Relaxed structures from a DFT study of Fe on Y's site in YAl3N4 (Cm)

They can include metastable forms and reference structures, such as a clean host or a free molecule. Learned potentials proposed many of the starting structures, and made any amorphous part.

A periodic cell (Al27FeN36Y8, charge -1, atomic moments summing to 3.7 μB), relaxed in r2SCAN:
72
Lattice="0 -9.8123 0 9.1326 0 5.0285 -8.6343 -4.9061 5.0669" pbc="T T T"
N 0.142 -8.329 1.286
N 0.145 -4.907 1.28
N 0.143 -1.481 1.287
Al 1.826 -8.242 2.055
Al 1.837 -4.906 2.057
Al 1.827 -1.572 2.053
Al -1.315 -8.224 2.413
Al -1.318 -4.906 2.415
Al -1.316 -1.583 2.414
N 4.747 -8.182 3.448
N -1.197 -6.554 3.401
N 4.721 -4.907 3.422
N -1.195 -3.255 3.399
N 4.746 -1.629 3.445
N -1.227 -9.811 3.474
N 1.296 -8.184 3.946
N 1.286 -4.905 3.934
N 1.297 -1.627 3.946
N -4.643 -9.811 3.964
N -4.647 -6.527 3.98
N -4.647 -3.281 3.98
Al 0.407 -3.261 4.449
Al -5.529 -11.452 4.478
Al 0.398 -9.812 4.47
Al -5.529 -8.171 4.479
Al 6.377 -8.201 4.468
Al 0.406 -6.548 4.45
Al -5.598 -4.905 4.523
Al 6.347 -4.904 4.452
Al 6.377 -1.606 4.467
Y 3.226 -8.162 5.04
Y -2.692 -6.534 5.036
Y 3.213 -4.908 5.032
Y -2.691 -3.279 5.034
Y 3.228 -1.649 5.04
Fe 9.081 -0.001 5
Y -8.613 -11.545 5.065
Y -2.723 -9.814 5.063
Y -8.612 -8.08 5.066
N -2.568 -11.464 6.392
N 3.351 -9.811 6.372
N -2.566 -8.163 6.392
N 3.341 -6.524 6.399
N -2.533 -4.906 6.401
N 3.34 -3.289 6.399
N -5.833 -11.464 6.519
N 0.099 -9.811 6.508
N -5.831 -8.161 6.52
N 6.018 -8.177 6.506
N 0.107 -6.545 6.497
N 6.02 -4.904 6.496
N 0.107 -3.265 6.497
N 6.018 -1.63 6.503
N -5.754 -4.906 6.557
Al -0.859 -11.452 7.139
Al 5.056 -9.809 7.123
Al -0.858 -8.171 7.14
Al 5.053 -6.535 7.133
Al 5.052 -3.275 7.133
Al -0.826 -4.904 7.175
Al -4.043 -11.464 7.513
Al 1.871 -9.812 7.497
Al -4.041 -8.162 7.513
Al 1.853 -6.518 7.526
Al -4.018 -4.905 7.516
Al 1.852 -3.294 7.527
N 2.003 -11.445 8.468
N 2.002 -8.179 8.469
N 1.896 -4.907 8.553
N -1.415 -11.446 9.007
N -1.415 -8.174 9.008
N -1.343 -4.903 9.03

A periodic cell (Al27FeN36Y8, charge +1, atomic moments summing to 3.7 μB), relaxed in r2SCAN:
72
Lattice="0 -9.8123 0 9.1326 0 5.0285 -8.6343 -4.9061 5.0669" pbc="T T T"
N 0.126 -8.466 1.229
N 0.135 -1.343 1.229
N 0.149 -4.904 1.257
Al 1.884 -8.255 2.066
Al 1.84 -4.906 2.058
Al 1.885 -1.556 2.066
Al -1.373 -11.372 2.419
Al -1.375 -8.246 2.418
Al -1.332 -4.903 2.378
N -1.173 -6.573 3.336
N -1.171 -3.232 3.336
N 4.722 -4.906 3.414
N -1.23 -9.809 3.461
N 4.759 -8.19 3.464
N 4.759 -1.621 3.461
N 1.294 -8.189 3.905
N 1.288 -4.904 3.922
N 1.295 -1.622 3.905
N -4.652 -9.811 3.972
N -4.642 -6.523 3.991
N -4.644 -3.287 3.991
Al 0.42 -6.548 4.423
Al 6.347 -4.904 4.45
Al 0.42 -3.262 4.424
Al -5.531 -11.454 4.482
Al 0.398 -9.811 4.463
Al -5.529 -8.169 4.481
Al 6.367 -8.177 4.489
Al -5.557 -4.907 4.545
Al 6.367 -1.632 4.489
Fe 9.106 -9.812 5.022
Y -2.661 -6.525 5.026
Y 3.216 -4.909 5.035
Y -2.664 -3.289 5.024
Y 3.219 -1.649 5.05
Y -8.612 -11.532 5.071
Y -2.727 -9.813 5.074
Y 3.217 -8.167 5.05
Y -8.607 -8.089 5.07
N -2.57 -11.479 6.386
N 3.328 -9.815 6.379
N -2.569 -8.148 6.387
N 3.317 -6.518 6.424
N -2.512 -4.906 6.423
N 3.316 -3.299 6.425
N -5.863 -11.48 6.519
N 0.094 -9.812 6.49
N 6.006 -8.178 6.502
N -5.863 -8.142 6.519
N 0.112 -6.544 6.49
N 6.01 -4.904 6.49
N 0.112 -3.267 6.492
N 6.007 -1.63 6.499
N -5.738 -4.905 6.557
Al -0.858 -11.448 7.135
Al 5.029 -9.811 7.13
Al -0.857 -8.174 7.135
Al 5.039 -6.525 7.14
Al 5.038 -3.286 7.141
Al -0.8 -4.903 7.157
Al -4.034 -11.47 7.517
Al 1.849 -9.814 7.499
Al -4.034 -8.156 7.517
Al 1.83 -6.539 7.525
Al -4.002 -4.904 7.526
Al 1.829 -3.274 7.527
N 1.978 -11.444 8.489
N 1.979 -8.183 8.485
N 1.842 -4.911 8.656
N -1.396 -11.445 9.014
N -1.393 -8.173 9.015
N -1.246 -4.9 9.096

A periodic cell (Al27FeN36Y8, charge +3, atomic moments summing to 1.9 μB), relaxed in r2SCAN:
72
Lattice="0 -9.8123 0 9.1326 0 5.0285 -8.6343 -4.9061 5.0669" pbc="T T T"
N 0.105 -8.516 1.141
N 0.105 -1.295 1.144
N 0.144 -4.902 1.277
Al 1.939 -8.243 2.06
Al 1.845 -4.904 2.063
Al 1.937 -1.568 2.058
Al -1.425 -11.385 2.41
Al -1.425 -8.235 2.406
Al -1.356 -4.904 2.374
N -1.187 -6.586 3.322
N -1.191 -3.222 3.326
N -1.208 -9.809 3.399
N 4.711 -4.908 3.421
N 4.785 -8.192 3.482
N 4.779 -1.622 3.482
N 1.294 -8.188 3.856
N 1.283 -4.904 3.919
N 1.289 -1.623 3.852
N -4.638 -9.81 3.969
N -4.655 -6.511 4.01
N -4.657 -3.297 4.009
Al 0.404 -9.81 4.432
Al 0.418 -6.549 4.391
Al 0.415 -3.262 4.389
Al -5.526 -11.443 4.486
Al -5.525 -8.178 4.486
Al 6.36 -8.107 4.529
Al 6.335 -4.906 4.454
Al 6.356 -1.703 4.528
Al -5.514 -4.905 4.604
Y 3.212 -8.151 5.049
Y -2.657 -6.515 5.044
Y 3.203 -4.908 5.047
Y -2.663 -3.304 5.046
Y 3.205 -1.661 5.049
Y -8.603 -11.505 5.077
Y -2.698 -9.813 5.053
Y -8.604 -8.115 5.073
N -2.568 -11.476 6.377
N 3.313 -9.813 6.358
N -2.57 -8.153 6.379
N -5.864 -11.481 6.513
N 0.092 -9.812 6.462
N 5.986 -8.169 6.497
N -5.864 -8.141 6.513
N 0.125 -6.555 6.485
N 3.293 -6.509 6.454
N -2.465 -4.91 6.488
N 5.99 -4.904 6.492
N 0.126 -3.257 6.487
N 3.292 -3.303 6.456
N 5.986 -1.64 6.496
N -5.716 -4.905 6.573
Al -0.861 -11.439 7.129
Al 5.004 -9.811 7.125
Al -0.861 -8.185 7.129
Al -0.729 -4.906 7.108
Al 5.023 -6.507 7.158
Al 5.022 -3.301 7.159
Al 1.803 -13.016 7.518
Al -4.023 -11.461 7.517
Al 1.839 -9.812 7.483
Al -4.025 -8.165 7.519
Al 1.804 -6.607 7.514
Al -3.976 -4.906 7.558
N 1.974 -11.421 8.498
N 1.975 -8.202 8.497
N 1.769 -4.903 8.764
N -1.383 -11.431 9.014
N -1.386 -8.19 9.014
N -1.118 -4.904 9.171
Fe 0.482 -4.907 10.078

A periodic cell (Al27FeN36Y8, charge -3, atomic moments summing to 2.4 μB), relaxed in r2SCAN:
72
Lattice="0 -9.8123 0 9.1326 0 5.0285 -8.6343 -4.9061 5.0669" pbc="T T T"
N 0.133 -4.909 1.271
N 0.144 -1.451 1.273
N 0.095 -8.315 1.377
N 2.943 -9.826 1.732
Al 1.814 -8.272 2.022
Al 1.811 -4.914 2.061
Al 1.804 -1.538 2.06
Al -1.352 -8.222 2.441
Al -1.328 -4.91 2.401
Al -1.303 -1.564 2.393
N -1.241 -6.539 3.426
N 4.718 -4.912 3.445
N -1.221 -3.254 3.386
N -1.253 -9.819 3.499
N 4.833 -8.16 3.467
N 4.786 -1.676 3.493
N 1.268 -4.91 3.945
N -4.656 -9.803 3.955
N 1.258 -8.178 3.962
N -4.682 -6.514 3.98
N -4.648 -3.287 3.98
N 1.255 -1.636 3.964
Al -5.548 -11.473 4.463
Al 0.375 -9.809 4.479
Al -5.546 -8.158 4.468
Al 6.451 -8.221 4.487
Al 0.374 -6.559 4.455
Al -5.751 -4.869 4.524
Al 6.363 -4.912 4.469
Al 0.374 -3.262 4.453
Al 6.411 -1.611 4.498
Fe -8.2 -14.438 4.922
Y 3.234 -8.185 4.943
Y -8.552 -11.617 5.023
Y 3.208 -1.645 5.02
Y -2.754 -9.823 5.066
Y -8.582 -8.048 5.075
Y -2.739 -6.519 5.058
Y 3.198 -4.894 5.063
Y -2.698 -3.305 5.051
N 3.355 -9.79 6.332
N 3.355 -6.584 6.334
N -2.571 -11.465 6.393
N -2.588 -8.173 6.4
N -2.507 -4.92 6.426
N 3.319 -3.257 6.405
N -5.824 -11.455 6.535
N 0.081 -9.809 6.504
N -5.839 -8.17 6.526
N 6.015 -8.179 6.534
N 0.076 -6.59 6.465
N 6 -4.904 6.494
N 0.065 -3.253 6.461
N 6.012 -1.629 6.521
Al -0.86 -11.457 7.147
Al 5.045 -9.806 7.114
Al -0.876 -8.183 7.144
Al 5.032 -6.542 7.132
Al 5.032 -3.266 7.14
Al -0.786 -4.915 7.231
Al 1.836 -6.601 7.421
Al -4.03 -11.464 7.529
Al 1.871 -9.791 7.461
Al -4.05 -8.171 7.534
Al 1.784 -13.091 7.554
Al -3.949 -4.921 7.6
N 1.882 -4.997 8.283
N 2.034 -11.382 8.402
N 1.998 -8.188 8.442
N -1.391 -11.432 9.015
N -1.391 -8.19 9.022
N -1.342 -4.933 9.054

A periodic cell (Al27FeN36Y8, charge -3, atomic moments summing to 3.6 μB), relaxed in r2SCAN:
72
Lattice="0 -9.8123 0 9.1326 0 5.0285 -8.6343 -4.9061 5.0669" pbc="T T T"
N 0.12 -4.925 1.266
N 0.124 -1.441 1.259
N 0.093 -8.287 1.412
Al 1.805 -4.904 2.043
Al 1.787 -1.567 2.042
Al 1.806 -8.236 2.053
Al -1.381 -8.221 2.447
Al -1.318 -4.922 2.417
Al -1.305 -1.56 2.399
Al 4.494 -3.26 2.577
N 4.792 -8.188 3.442
N -1.249 -6.557 3.444
N 4.775 -5.001 3.429
N -1.176 -3.252 3.37
N -1.273 -9.808 3.511
N 4.809 -1.556 3.463
N 1.249 -11.401 3.937
N 1.24 -4.944 3.921
N -4.646 -9.813 3.957
N 1.297 -8.182 3.977
N -4.654 -6.525 3.977
N -4.643 -3.286 3.991
Al 0.421 -3.261 4.428
Al -5.535 -11.46 4.471
Al 0.373 -9.795 4.481
Al -5.548 -8.171 4.452
Al 6.436 -8.221 4.459
Al 0.377 -6.565 4.459
Al -5.622 -4.892 4.528
Al 6.368 -4.927 4.467
Al 6.413 -1.58 4.488
Fe -8.4 -14.456 4.96
Y -8.569 -11.608 5.035
Y 3.262 -8.172 5.019
Y 3.202 -4.837 4.962
Y -2.663 -3.289 4.996
Y 3.217 -1.719 4.973
Y -2.759 -9.802 5.111
Y -8.58 -8.062 5.078
Y -2.728 -6.552 5.087
N 3.351 -9.83 6.342
N -2.553 -11.493 6.379
N 3.339 -6.52 6.363
N -2.514 -4.89 6.391
N 3.334 -3.292 6.445
N -5.823 -11.46 6.524
N 0.073 -9.808 6.51
N -5.893 -8.164 6.451
N -2.627 -8.169 6.474
N 5.995 -8.179 6.503
N 0.08 -6.566 6.492
N 6.024 -4.914 6.508
N 0.11 -3.268 6.478
N 6.02 -1.627 6.518
N -5.744 -4.912 6.596
Al -0.848 -11.465 7.138
Al 5.037 -9.823 7.113
Al 5.028 -6.527 7.128
Al 5.042 -3.276 7.13
Al -0.893 -8.178 7.172
Al -0.811 -4.902 7.197
Al -4.017 -11.496 7.518
Al 1.875 -9.81 7.461
Al 1.85 -6.561 7.471
Al -3.984 -4.891 7.529
Al 1.846 -3.302 7.567
N 2.03 -11.406 8.434
N 1.994 -8.191 8.43
N 1.942 -4.989 8.473
N -1.385 -11.45 9.003
N -1.403 -8.179 9.043
N -1.302 -4.909 9.04

A periodic cell (Al27FeN36Y8, charge -2, atomic moments summing to 3 μB), relaxed in r2SCAN:
72
Lattice="0 -9.8123 0 9.1326 0 5.0285 -8.6343 -4.9061 5.0669" pbc="T T T"
N 0.132 -1.436 1.243
N 0.143 -4.905 1.27
N 0.218 -8.29 1.385
Al 1.826 -4.914 2.049
Al 1.795 -1.539 2.028
Al 1.885 -8.229 2.083
Al -1.292 -8.217 2.416
Al -1.305 -4.902 2.408
Al -1.293 -1.565 2.393
N 4.801 -8.191 3.448
N -1.188 -6.543 3.414
N 4.703 -4.902 3.432
N -1.195 -3.245 3.385
N -1.215 -9.803 3.481
N 4.721 -1.652 3.45
N 1.284 -4.902 3.933
N 1.288 -1.621 3.935
N -4.643 -9.814 3.966
N 1.341 -8.178 3.986
N -4.645 -6.536 3.984
N -4.657 -3.288 3.989
Al 6.34 -4.899 4.449
Al 0.4 -3.256 4.441
Al -5.535 -11.455 4.491
Al 0.412 -9.8 4.474
Al -5.534 -8.175 4.477
Al 6.487 -8.227 4.459
Al 0.42 -6.553 4.456
Al -5.619 -4.919 4.536
Al 6.355 -1.651 4.46
Fe 8.881 -9.521 4.94
Y 3.289 -8.174 5.043
Y -2.693 -6.554 5.031
Y 3.199 -4.905 5.05
Y -2.692 -3.281 5.02
Y 3.207 -1.652 5.049
Y -2.721 -9.819 5.054
Y -8.605 -8.057 5.07
N -2.564 -11.467 6.371
N 3.353 -9.819 6.378
N -2.574 -8.176 6.403
N 3.349 -6.532 6.4
N -2.532 -4.921 6.371
N 3.315 -3.288 6.419
N -5.794 -11.452 6.534
N 0.102 -9.814 6.504
N -5.841 -8.161 6.508
N 6.022 -8.18 6.527
N 0.112 -6.561 6.486
N 6.013 -4.904 6.505
N 0.095 -3.275 6.48
N 6.008 -1.639 6.504
N -5.722 -4.906 6.571
Al -0.86 -11.452 7.13
Al 5.06 -9.817 7.125
Al -0.861 -8.18 7.145
Al 5.057 -6.537 7.139
Al -0.823 -4.932 7.15
Al 5.033 -3.277 7.142
Al -4.011 -11.467 7.527
Al 1.871 -9.818 7.504
Al -4.067 -8.17 7.507
Al 1.859 -6.527 7.531
Al -3.988 -4.915 7.526
Al 1.817 -3.32 7.585
N 2.008 -11.439 8.476
N 2.004 -8.187 8.464
N 1.897 -4.948 8.561
N -1.446 -11.401 8.967
N -1.413 -8.189 9.012
N -1.402 -4.999 8.96
Y 0.482 -11.596 10.07

A periodic cell (Al27FeN36Y8, atomic moments summing to 4.6 μB), relaxed in r2SCAN:
72
Lattice="0 -9.8123 0 9.1326 0 5.0285 -8.6343 -4.9061 5.0669" pbc="T T T"
N 0.133 -8.378 1.23
N 0.133 -1.432 1.23
N 0.145 -4.906 1.283
Al 1.838 -8.233 2.045
Al 1.838 -1.574 2.045
Al 1.839 -4.904 2.061
Al -1.331 -8.229 2.405
Al -1.328 -4.908 2.408
Al -1.331 -1.585 2.405
N -1.214 -9.814 3.447
N -1.192 -6.568 3.38
N 4.717 -4.908 3.416
N -1.19 -3.247 3.379
N 4.756 -8.19 3.458
N 4.754 -1.627 3.455
N 1.291 -8.182 3.916
N 1.286 -4.904 3.934
N 1.292 -1.625 3.916
N -4.642 -9.809 3.964
N -4.647 -6.52 3.987
N -4.645 -3.287 3.987
Al 0.409 -6.545 4.441
Al 0.409 -3.261 4.441
Al -5.524 -11.45 4.484
Al 0.401 -9.81 4.461
Al -5.525 -8.17 4.484
Al 6.372 -8.183 4.484
Al -5.573 -4.903 4.544
Al 6.337 -4.903 4.451
Al 6.37 -1.624 4.484
Y 3.217 -8.159 5.039
Y -2.68 -6.528 5.035
Y 3.215 -4.906 5.035
Y -2.679 -3.286 5.034
Y 3.219 -1.653 5.039
Y -8.614 -11.523 5.06
Y -2.711 -9.813 5.051
Y -8.616 -8.1 5.061
N -2.57 -11.466 6.388
N 3.343 -9.813 6.369
N -2.57 -8.161 6.387
N 3.326 -6.52 6.421
N -2.518 -4.906 6.426
N 3.327 -3.293 6.42
N -5.841 -11.466 6.52
N 0.099 -9.811 6.498
N -5.844 -8.153 6.521
N 6.014 -8.174 6.503
N 0.112 -6.542 6.502
N 6.014 -4.904 6.494
N 0.112 -3.267 6.502
N 6.014 -1.633 6.501
N -5.755 -4.903 6.562
Al -0.859 -11.45 7.135
Al 5.047 -9.81 7.121
Al -0.859 -8.172 7.134
Al 5.048 -6.53 7.139
Al 5.049 -3.279 7.138
Al -0.809 -4.903 7.175
Al -4.04 -11.468 7.515
Al 1.866 -9.815 7.496
Al -4.041 -8.161 7.514
Al 1.842 -6.531 7.538
Al -4.016 -4.907 7.523
Al 1.843 -3.285 7.538
N 1.998 -11.444 8.478
N 1.997 -8.186 8.479
N 1.867 -4.908 8.623
N -1.411 -11.441 9.006
N -1.411 -8.176 9.006
N -1.287 -4.903 9.086
Fe 0.465 -4.905 10.064

A periodic cell (Al27FeN36Y8, charge +2, atomic moments summing to 1 μB), relaxed in r2SCAN:
72
Lattice="0 -9.8123 0 9.1326 0 5.0285 -8.6343 -4.9061 5.0669" pbc="T T T"
N 0.113 -8.5 1.166
N 0.112 -1.308 1.168
N 0.145 -4.903 1.273
Al 1.9 -8.24 2.048
Al 1.899 -1.566 2.049
Al 1.843 -4.902 2.063
Al -1.399 -11.391 2.407
Al -1.4 -8.236 2.404
Al -1.346 -4.907 2.384
N -1.185 -6.582 3.339
N -1.185 -3.233 3.342
N -1.206 -9.813 3.414
N 4.715 -4.908 3.418
N 4.785 -8.197 3.474
N 4.782 -1.621 3.473
N 1.297 -8.185 3.871
N 1.286 -4.903 3.924
N 1.293 -1.623 3.871
N -4.64 -9.809 3.964
N -4.659 -6.509 4.002
N -4.66 -3.296 4.001
Al 0.408 -9.809 4.442
Al 0.419 -6.547 4.41
Al 0.417 -3.26 4.411
Al -5.526 -11.443 4.487
Al -5.525 -8.175 4.486
Al 6.379 -8.141 4.51
Al 6.337 -4.904 4.454
Al 6.378 -1.668 4.509
Al -5.547 -4.903 4.582
Y -2.7 -9.815 5.045
Y 3.22 -8.151 5.043
Y -2.664 -6.518 5.035
Y 3.209 -4.904 5.046
Y -2.669 -3.298 5.036
Y 3.217 -1.663 5.041
Y -8.608 -11.524 5.077
Y -8.608 -8.095 5.075
N -2.571 -11.473 6.378
N 3.319 -9.814 6.361
N -2.572 -8.156 6.378
N 3.297 -6.511 6.45
N -5.858 -11.475 6.517
N 0.093 -9.812 6.472
N 5.992 -8.17 6.496
N -5.861 -8.142 6.516
N 0.119 -6.552 6.491
N -2.481 -4.908 6.464
N 5.998 -4.904 6.491
N 0.121 -3.259 6.494
N 3.298 -3.298 6.452
N 5.993 -1.638 6.494
N -5.73 -4.903 6.567
Al -0.862 -11.442 7.128
Al 5.017 -9.811 7.119
Al -0.862 -8.181 7.127
Al -0.757 -4.905 7.138
Al 5.03 -3.293 7.15
Al 5.03 -6.515 7.15
Al 1.812 -13.049 7.535
Al -4.028 -11.467 7.519
Al 1.845 -9.815 7.487
Al -4.03 -8.162 7.518
Al 1.811 -6.578 7.533
Al -3.989 -4.909 7.542
N 1.978 -11.428 8.496
N 1.978 -8.201 8.494
N 1.759 -4.909 8.733
N -1.389 -11.433 9.01
N -1.388 -8.187 9.01
N -1.139 -4.903 9.159
Fe 0.484 -4.907 10.087

A periodic cell (Al27FeN36Y8, charge +2, atomic moments summing to 2.8 μB), relaxed in r2SCAN:
72
Lattice="0 -9.8123 0 9.1326 0 5.0285 -8.6343 -4.9061 5.0669" pbc="T T T"
N 0.111 -8.496 1.2
N 0.11 -1.312 1.201
N 0.146 -4.903 1.265
Al 1.891 -8.254 2.065
Al 1.837 -4.904 2.064
Al 1.892 -1.555 2.065
Al -1.39 -11.371 2.424
Al -1.388 -8.248 2.422
Al -1.339 -4.904 2.379
N -1.176 -6.58 3.33
N -1.176 -3.226 3.332
N 4.719 -4.907 3.415
N -1.227 -9.809 3.454
N 4.784 -8.2 3.476
N 4.784 -1.614 3.472
N 1.296 -8.192 3.887
N 1.286 -4.905 3.924
N 1.295 -1.619 3.887
N -4.653 -9.81 3.973
N -4.656 -6.512 3.999
N -4.657 -3.296 4
Al 0.42 -6.551 4.41
Al 0.419 -3.259 4.41
Al -5.535 -11.451 4.483
Al 0.399 -9.812 4.461
Al -5.533 -8.171 4.483
Al 6.372 -8.131 4.514
Al 6.342 -4.905 4.454
Al 6.372 -1.68 4.512
Al -5.54 -4.905 4.579
Y 3.218 -8.159 5.049
Y -2.661 -6.525 5.029
Y 3.211 -4.907 5.039
Y -2.663 -3.29 5.03
Y 3.22 -1.653 5.047
Y -8.608 -11.525 5.077
Y -2.725 -9.815 5.072
Y -8.605 -8.095 5.076
N -2.571 -11.482 6.385
N 3.323 -9.813 6.371
N -2.57 -8.147 6.384
N 3.307 -6.513 6.437
N -2.484 -4.908 6.448
N 3.305 -3.298 6.438
N -5.869 -11.485 6.52
N 0.09 -9.812 6.484
N 6.003 -8.177 6.499
N -5.871 -8.137 6.519
N 0.118 -6.551 6.479
N 6.002 -4.903 6.493
N 0.119 -3.261 6.48
N 6.002 -1.633 6.497
N -5.732 -4.905 6.566
Al -0.859 -11.446 7.13
Al 5.019 -9.81 7.131
Al -0.859 -8.179 7.13
Al 5.033 -6.515 7.147
Al -0.755 -4.906 7.12
Al 5.031 -3.294 7.148
Al 1.81 -13.048 7.511
Al -4.029 -11.47 7.519
Al 1.843 -9.813 7.492
Al -4.029 -8.156 7.518
Al 1.811 -6.575 7.509
Al -3.986 -4.906 7.535
N 1.972 -11.436 8.491
N 1.973 -8.19 8.489
N 1.776 -4.907 8.676
N -1.387 -11.436 9.013
N -1.385 -8.186 9.013
N -1.143 -4.905 9.105
Fe 0.485 -4.906 10.067

A periodic cell (Al54FeN72Y17, charge -1, atomic moments summing to 3.7 μB), relaxed in r2SCAN:
144
Lattice="-6.4205 -3.2708 -10.0826 -5.9223 -11.4476 0.0128 -11.8446 6.5415 0.0256" pbc="T T T"
Y -12.328 -8.238 -10.067
Y -18.28 -6.527 -10.052
Y -12.309 -4.929 -10.069
Y -18.254 -3.212 -10.055
Y -18.279 -9.802 -10.045
N -12.187 -13.259 -8.757
N -12.188 -9.9 -8.747
N -18.088 -8.163 -8.703
N -12.192 -6.579 -8.73
N -18.113 -4.875 -8.723
N -12.203 -3.281 -8.724
N -18.117 -1.545 -8.741
N -12.192 0.001 -8.718
N -18.117 1.816 -8.75
N -15.437 -9.82 -8.594
N -9.529 -8.188 -8.618
N -15.438 -6.536 -8.593
N -21.368 -4.93 -8.588
N -9.533 -4.905 -8.615
N -15.453 -3.253 -8.599
N -9.529 -1.647 -8.615
N -15.45 0.03 -8.6
N -21.296 -8.175 -8.546
Al -10.488 -9.845 -7.994
Al -16.39 -8.177 -7.964
Al -22.346 -6.606 -7.98
Al -10.484 -6.549 -7.991
Al -16.412 -4.893 -7.973
Al -10.492 -3.276 -7.985
Al -16.42 -1.594 -7.982
Al -10.48 -0.01 -7.984
Al -16.432 1.709 -7.998
Al -7.736 -4.846 -7.662
Al -7.732 -1.698 -7.661
Al -13.661 -9.85 -7.627
Al -19.568 -8.169 -7.585
Al -13.672 -6.556 -7.617
Al -19.595 -4.9 -7.607
Al -13.684 -3.27 -7.614
Al -19.593 -1.603 -7.623
Al -13.681 0.009 -7.611
N -13.534 -11.489 -6.653
N -7.623 -6.505 -6.672
N -13.545 -8.203 -6.634
N -19.446 -6.527 -6.606
N -13.555 -4.917 -6.629
N -7.651 -3.271 -6.594
N -19.468 -3.248 -6.634
N -13.563 -1.633 -6.621
N -13.522 1.637 -6.616
N -11.041 -9.823 -6.116
N -16.952 -8.175 -6.09
N -11.05 -6.546 -6.114
N -16.97 -4.893 -6.104
N -11.068 -3.275 -6.115
N -16.976 -1.619 -6.111
N -5.117 -1.647 -6.127
N -11.038 -0.011 -6.108
N -16.975 1.65 -6.109
Al -11.928 -11.466 -5.617
Al -11.931 -8.188 -5.603
Al -17.846 -6.535 -5.571
Al -6.018 -6.521 -5.632
Al -11.945 -4.913 -5.598
Al -17.861 -3.257 -5.591
Al -6.022 -3.267 -5.604
Al -11.947 -1.636 -5.596
Al -11.92 1.632 -5.588
Y -9.105 -9.814 -5.025
Y -15.029 -8.168 -4.995
Y -20.951 -6.536 -5.001
Y -9.108 -6.532 -5.045
Y -15.052 -4.906 -5.006
Y -9.149 -3.269 -5.01
Y -15.061 -1.648 -4.999
Y -9.098 -0.007 -5.04
Y -15.045 1.636 -5.03
N -8.955 -11.446 -3.669
N -8.983 -8.165 -3.69
N -8.988 -4.912 -3.669
N -8.983 -1.629 -3.667
N -14.905 0.003 -3.673
N -8.976 1.626 -3.683
N -14.896 3.266 -3.674
N -12.242 -8.175 -3.552
N -14.925 -6.526 -3.64
N -6.316 -6.531 -3.579
N -18.16 -3.261 -3.555
N -14.929 -3.286 -3.642
N -6.309 -3.267 -3.555
N -6.307 -0.003 -3.573
N -12.228 1.629 -3.554
N -18.153 -6.544 -3.545
N -12.243 -4.908 -3.549
N -12.244 -1.644 -3.549
Al -7.275 -8.171 -2.942
Al -13.216 -6.534 -2.908
Al -19.088 -4.904 -2.872
Al -7.277 -4.902 -2.936
Al -13.221 -3.281 -2.911
Al -7.272 -1.635 -2.935
Al -13.202 0 -2.928
Al -7.271 1.632 -2.939
Al -13.192 3.27 -2.925
Al -10.456 -8.179 -2.567
Al -10.47 -4.913 -2.56
Al -4.527 -3.264 -2.579
Al -10.469 -1.634 -2.562
Al -16.39 0.003 -2.558
Al -4.527 0 -2.589
Al -10.461 1.635 -2.569
Al -16.412 -6.518 -2.515
Al -16.417 -3.292 -2.517
N -10.315 -9.82 -1.588
N -10.351 -6.548 -1.571
N -4.415 -4.9 -1.6
N -10.347 -3.273 -1.575
N -16.266 -1.623 -1.578
N -4.391 -1.624 -1.597
N -10.335 -0.002 -1.582
N -10.335 3.26 -1.59
N -16.377 -4.904 -1.491
N -7.839 -8.176 -1.076
N -7.843 -4.908 -1.065
N -7.831 -1.635 -1.062
N -13.761 -0.001 -1.06
N -1.837 0 -1.062
N -7.827 1.638 -1.068
N -13.759 3.271 -1.061
N -13.79 -6.526 -1.045
N -13.794 -3.284 -1.047
Al -8.678 -9.845 -0.556
Al -8.724 -6.555 -0.552
Al -8.726 -3.272 -0.55
Al -2.756 -1.603 -0.568
Al -8.721 0.003 -0.553
Al -8.732 3.273 -0.555
Al -14.74 -4.904 -0.496
Al -14.658 -1.633 -0.545
Al -14.642 1.645 -0.548
Y -5.908 -8.33 0.013
Fe -0.048 0.004 -0.02
Y -5.889 1.634 0.013
Y -11.827 3.426 0.021
